Relaxed surfaces of Bi6UO12 (R-3)

Miller indices refer to the conventional cell with roughly a = 10.6 Å, c = 9.6 Å. A slab's termination, or an adsorbate's site, needn't be the most stable one. Unless it was free, the lattice is the bulk crystal's, which may come from another functional.

A (11-20) slab (12 Bi, 24 O and 2 U atoms), relaxed in r2SCAN:
38
Lattice="6.9129 0 0 -2.4705 8.5085 0 0 0 25.221" pbc="T T F"
Bi 1.239 3.161 7.866
O 2.426 5.36 8.254
O 0.397 1.282 8.445
Bi 4.44 4.762 8.568
O 3.014 2.674 8.807
O -1.891 6.798 8.942
Bi 1.065 6.678 9.245
O 0.098 4.09 9.347
O 2.474 8.254 9.54
U 0.048 0 9.98
O 2.071 0.227 10.581
O 4.392 4.402 10.632
Bi 3.473 1.882 10.765
O 6.369 1.617 11.187
O 1.42 5.976 11.204
Bi -0.012 3.706 11.481
O 4.253 7.325 11.688
O 2.047 3.125 11.85
Bi 3.288 5.416 12.222
Bi -0.081 7.347 12.999
O 3.631 1.129 13.371
O -1.046 5.438 13.533
Bi 5.689 0.549 13.74
O -0.691 2.637 14.034
O 1.787 6.787 14.017
Bi 2.205 2.372 14.456
O 3.607 4.028 14.64
O -1.185 8.361 14.589
U 5.63 4.255 15.241
O 0.733 4.509 15.681
O 5.58 0.164 15.874
Bi 2.142 6.084 15.976
O 5.098 5.965 16.279
O 2.664 1.58 16.414
Bi -1.233 8.001 16.653
O 5.28 2.972 16.776
O 0.781 7.403 16.967
Bi 4.438 1.093 17.355

A (14-50) slab (36 Bi, 72 O and 6 U atoms), relaxed in r2SCAN:
114
Lattice="9.5984 0 0 -3.1995 16.213 0 0 0 29.4321" pbc="T T F"
Bi 3.453 1.024 7.884
Bi 3.243 15.081 7.924
O 6.01 0.881 8.198
O 0.662 15.238 8.21
O 1.422 0.779 8.414
O 5.278 15.377 8.411
O 3.807 1.892 9.753
Bi 6.516 2.259 9.787
Bi 3.104 4.586 9.821
Bi 0.204 6.804 9.843
O 2.805 14.343 9.811
U -3.045 16.17 9.792
O 8.566 1.669 9.934
Bi 0.247 13.933 9.866
O -1.814 14.486 9.91
O 0.591 4.795 10.137
O 2.688 6.631 10.208
O 5.18 4.876 10.293
O 7.737 6.514 10.348
O 1.28 0.838 11.34
O 5.372 15.267 11.31
O 6.063 1.013 11.432
O 0.628 15.247 11.457
O 2.778 3.782 11.735
O 7.579 3.959 11.712
U 6.429 5.752 11.694
O 0.477 7.704 11.709
Bi 3.213 8.061 11.719
Bi 6.375 12.729 11.727
Bi 3.38 1.18 11.757
Bi 0.106 3.437 11.752
O 5.267 7.485 11.792
Bi -0.276 10.411 11.804
Bi 3.244 15.063 11.777
O -0.504 12.531 12.054
O 6.9 10.681 12.165
O 1.835 10.699 12.304
O 4.29 12.509 12.274
O 5.248 4.907 13.185
O 0.57 4.868 13.344
O 7.584 6.555 13.261
O 2.79 6.821 13.377
O 4.285 9.789 13.602
O 6.784 13.503 13.635
Bi 6.566 2.294 13.73
Bi 3.121 4.69 13.705
Bi 0.069 6.934 13.7
Bi 6.411 9.261 13.681
O -0.57 9.621 13.707
U 3.099 11.543 13.671
O 1.963 13.312 13.749
Bi -0.116 13.872 13.681
Bi 9.574 0.045 13.804
O 6.987 0.217 14.124
O -0.412 2.151 14.068
O 4.437 2.056 14.231
O 2.107 0.43 14.252
O 1.962 10.682 15.201
O 4.292 12.309 15.18
O -0.589 12.521 15.308
O 6.811 10.587 15.364
Bi 6.423 12.694 15.628
O 6.969 3.117 15.725
Bi 6.33 5.805 15.732
Bi 3.278 8.049 15.727
Bi -0.167 10.445 15.702
O 1.236 15.64 15.683
U 3.299 1.196 15.761
O 2.114 2.95 15.83
Bi -0.012 3.478 15.751
Bi 3.315 15.08 15.752
O 6.013 15.448 15.797
O 3.609 5.918 16.055
O 5.829 7.871 16.088
O -1.185 6.184 16.172
O 1.151 7.832 16.247
O 4.564 2.04 17.128
O 2.109 0.23 17.158
O 9.098 2.058 17.267
O 6.903 0.208 17.378
Bi 6.675 2.327 17.628
O 1.132 5.254 17.64
Bi 0.024 0.01 17.706
Bi 3.186 4.678 17.713
O 5.922 5.035 17.723
U -0.03 6.986 17.738
O -1.18 8.78 17.72
O 3.621 8.957 17.697
Bi 6.293 9.301 17.68
Bi 3.019 11.559 17.675
Bi -0.045 13.889 17.655
O 0.336 11.726 18
O 2.571 13.704 17.975
O 5.119 11.901 18.093
O -2.172 13.685 18.122
O 8.261 6.225 19.084
O 1.219 7.863 19.139
O 3.711 6.108 19.224
O 5.808 7.943 19.295
O -2.167 11.07 19.498
O 5.013 14.465 19.522
Bi 6.195 5.935 19.589
Bi 3.295 8.153 19.612
Bi -0.117 10.48 19.645
U 6.245 12.781 19.64
O 0.394 14.609 19.621
Bi 2.952 15.019 19.566
O 2.592 10.847 19.679
O 4.977 11.96 21.018
O -2.079 13.575 21.021
O 0.389 11.858 21.234
O 2.538 13.714 21.223
Bi 2.946 11.715 21.549
Bi -0.043 13.871 21.508

A (10-10) slab (24 Bi, 48 O and 4 U atoms), relaxed in r2SCAN:
76
Lattice="9.5984 0 0 0 10.6139 0 0 0 28.9065" pbc="T T F"
Bi 6.401 4.543 7.878
O 3.818 4.644 8.191
Bi 3.412 6.67 8.248
O 8.437 4.734 8.411
O 5.963 6.467 8.526
O 1.377 6.327 8.715
Bi 3.414 3.056 9.578
O 5.963 3.465 9.595
O 1.352 3.588 9.726
U 0.112 5.262 9.916
O 3.755 7.173 10.248
Bi 6.465 7.525 10.347
O 8.513 6.918 10.354
Bi 2.948 9.828 10.838
Bi -0.001 1.497 11.198
O 8.539 4.092 11.239
O 0.544 10.024 11.236
O 3.789 4.051 11.39
O 5.062 10.021 11.377
O 2.72 1.244 11.48
O 1.236 5.842 11.605
O 7.513 1.186 11.694
Bi 6.418 3.801 11.66
O 6.033 5.988 11.733
Bi 3.33 6.093 12.08
Bi 0.044 8.341 12.473
O 7.51 8.892 12.478
O 2.68 8.667 12.557
U 6.318 10.597 12.882
O 0.413 1.899 13.217
O 5.187 1.715 13.282
Bi 3.101 2.263 13.331
Bi 9.561 4.571 13.879
O 6.946 4.677 14.223
Bi 6.546 6.782 14.228
O 5.169 9.482 14.221
O 2.087 4.863 14.388
O 0.463 9.355 14.358
O 7.512 0.444 14.518
O 9.135 6.566 14.549
O 2.652 0.63 14.683
O 4.429 6.439 14.685
Bi 3.052 9.139 14.679
Bi 0.038 0.736 15.027
Bi 6.498 3.044 15.575
O 4.412 3.592 15.624
O 9.186 3.408 15.689
U 3.28 5.324 16.024
O 6.919 7.254 16.349
O 2.089 7.029 16.429
Bi 9.554 7.58 16.433
Bi 6.268 9.828 16.827
Bi 3.18 1.506 17.246
O 2.086 4.121 17.212
O 3.565 9.932 17.174
O 8.362 10.079 17.302
O 6.878 4.063 17.427
O 5.81 1.256 17.517
O 4.536 5.9 17.529
O 1.06 1.215 17.668
Bi 0.001 3.81 17.709
O 9.055 5.897 17.67
Bi 6.651 6.093 18.068
Bi 3.134 8.396 18.559
O 1.086 9.003 18.552
O 5.843 8.748 18.659
U 9.486 0.045 18.991
O 8.246 1.719 19.181
O 3.636 1.842 19.312
Bi 6.184 2.251 19.329
O 8.221 9.594 20.191
O 3.636 9.454 20.381
O 1.161 0.573 20.495
O 5.78 0.663 20.716
Bi 6.186 9.251 20.658
Bi 3.198 0.764 21.029
